Relaxed structures from a DFT study of gaseous AlCl3; name: aluminium trichloride

They can include metastable forms and fragments. An ion may have rearranged or come apart. Learned potentials proposed many of the starting structures.

The cation of AlCl3 (1 Al and 3 Cl atoms, charge +1, doublet), relaxed in ωB97X-D3(BJ):
4
pbc="F F F"
Al 0.079 0.131 -0.274
Cl 0.591 1.004 -2.004
Cl 0.957 -0.923 1.342
Cl -1.628 -0.212 0.935

The anion of AlCl3 (1 Al and 3 Cl atoms, charge -1, doublet), relaxed in ωB97X-D3(BJ):
4
pbc="F F F"
Al 0.236 -0.403 -0.374
Cl 0.187 1.593 -1.279
Cl 1.397 -0.259 1.479
Cl -1.819 -0.931 0.174
